LiCuGa2Se3S (P1)

LiCuGa2Se3S was modelled from LiCuGa2Se4 (I-4; itself a constructed crystal) by replacing 25% of the Se by S in an ordered pattern.

Method
The geometry is from HSE06 (our DFT code, 420 eV cutoff). Values from r2SCAN (our DFT code) and the machine-learned potential SevenNet-0 follow a separate relaxation.

Computing times, on virtual CPUs of a shared AMD EPYC server
Method | k-points | One run
HSE06 (our DFT code) | 3×3×3 | 1.8 min on 1 CPU
r2SCAN (our DFT code) | 7×7×7 | 3.5 min on 2 CPUs
r2SCAN+rVV10 (our DFT code) | 7×7×7 | 2.1 min on 2 CPUs
rMS-RPBEl (VASP) | 7×7×7 | not given
HSEsol (our DFT code) | 3×3×3 | 86 s on 1 CPU
SevenNet-0 | n/a | under 1 s on 1 CPU
One run is the wall time to compute the 8-atom cell from scratch, at fixed geometry with those k-points, plus any analysis of its bands, orbitals and charges, which differs between methods. Semilocal runs correct the energies, forces and stresses of HSE06 (our DFT code) and HSEsol (our DFT code) for a coarse k-mesh, and a single run's time leaves them out.

The formation energy's elemental references include the S8 molecule. The HSE06 k-mesh is coarse, which can put its gap about 0.05 eV off.

Structure
data_LiCuGa2Se3S
_symmetry_space_group_name_H-M 'P1'
_symmetry_Int_Tables_number 1
_cell_length_a 5.632
_cell_length_b 5.687
_cell_length_c 6.737
_cell_angle_alpha 65.05
_cell_angle_beta 65.56
_cell_angle_gamma 89.58
loop_
_atom_site_label
_atom_site_fract_x
_atom_site_fract_y
_atom_site_fract_z
Li1 0.0223 0.0181 0.9842
Cu1 0.7294 0.2527 0.5137
Ga1 0.4961 0.494 0.997
Ga2 0.2539 0.7414 0.5026
S1 0.3836 0.3939 0.7449
Se1 0.1261 0.6147 0.255
Se2 0.8706 0.8631 0.749
Se3 0.618 0.1221 0.2537

Properties
Band gap (eV): HSE06 gives 2.32, r2SCAN gives 1.53
Formation energy (eV/atom): HSE06 gives −0.862, r2SCAN gives −0.848, SevenNet-0 gives −0.724
Volume per atom (Å³): HSE06 gives 21.80, r2SCAN gives 21.56, SevenNet-0 gives 22.27
Bulk modulus (GPa): SevenNet-0 gives 46
Harmonic-mean electron mass (m_e): r2SCAN gives 0.182
Harmonic-mean hole mass (m_e): r2SCAN gives 0.53

In HSE06 the gap is direct.

Stability
At 0 K, HSE06 finds no imaginary vibration at the zone centre. Its HSE06 energy of mixing from LiCuGa2Se4 and LiCuGa2S4 in the I-4 structure is +4 meV/atom.